Relaxed structures: HfNBr on GaSe

In the stack, the two sheets are strained by up to about 3% to share a cell.

The stack (Br14Ga14Hf14N14Se14), relaxed in r2SCAN+rVV10:
70
Lattice="9.7305 0 0 -4.8652 8.4269 0 0 0 28.8515" pbc="T T F"
Se 4.17 0.802 6.971
Se 0.696 2.005 6.971
Se 6.95 3.21 6.971
Se 3.475 4.414 6.972
Se 0 5.618 6.971
Se -3.476 6.822 6.97
Se 2.781 8.027 6.97
Ga 0 0 8.17
Ga 6.255 1.203 8.168
Ga 2.78 2.408 8.167
Ga -0.695 3.611 8.166
Ga 5.561 4.816 8.168
Ga 2.085 6.02 8.166
Ga -1.391 7.223 8.166
Ga 6.254 1.204 10.596
Ga 2.783 2.408 10.595
Ga -0.695 3.607 10.593
Ga 5.563 4.815 10.596
Ga 2.087 6.023 10.593
Ga -1.395 7.225 10.595
Ga 4.865 8.425 10.598
Se 4.169 0.803 11.797
Se 0.702 2.006 11.789
Se 6.951 3.206 11.795
Se 3.477 4.419 11.789
Se -0.003 5.616 11.774
Se -3.477 6.818 11.798
Se 2.776 8.029 11.794
Br 5.874 0.973 15.366
Br -0.393 2.179 15.378
Br 3.086 3.372 15.376
Br 6.563 4.59 15.37
Br 0.315 5.79 15.392
Br 3.79 6.987 15.37
Br -2.469 8.197 15.368
Hf 7.956 0.572 17.321
Hf 1.701 1.775 17.322
Hf 5.175 2.979 17.322
Hf -1.081 4.183 17.324
Hf 2.395 5.387 17.324
Hf 5.87 6.59 17.32
Hf -0.384 7.795 17.323
N 0.311 0.17 17.73
N 3.787 1.373 17.732
N 7.258 2.579 17.733
N 1.005 3.78 17.734
N 4.48 4.985 17.733
N -1.776 6.19 17.733
N 1.702 7.395 17.733
N 7.956 0.572 19.442
N 1.701 1.774 19.442
N 5.174 2.979 19.442
N -1.08 4.183 19.443
N 2.395 5.387 19.443
N 5.87 6.59 19.442
N -0.385 7.794 19.443
Hf 0.31 0.17 19.852
Hf 3.785 1.374 19.853
Hf 7.26 2.577 19.853
Hf 1.005 3.781 19.853
Hf 4.48 4.985 19.853
Hf -1.776 6.19 19.853
Hf 1.701 7.394 19.853
Br 5.87 0.973 21.801
Br -0.385 2.176 21.802
Br 3.089 3.381 21.802
Br 6.564 4.583 21.802
Br 0.311 5.788 21.802
Br 3.785 6.991 21.802
Br -2.47 8.197 21.802
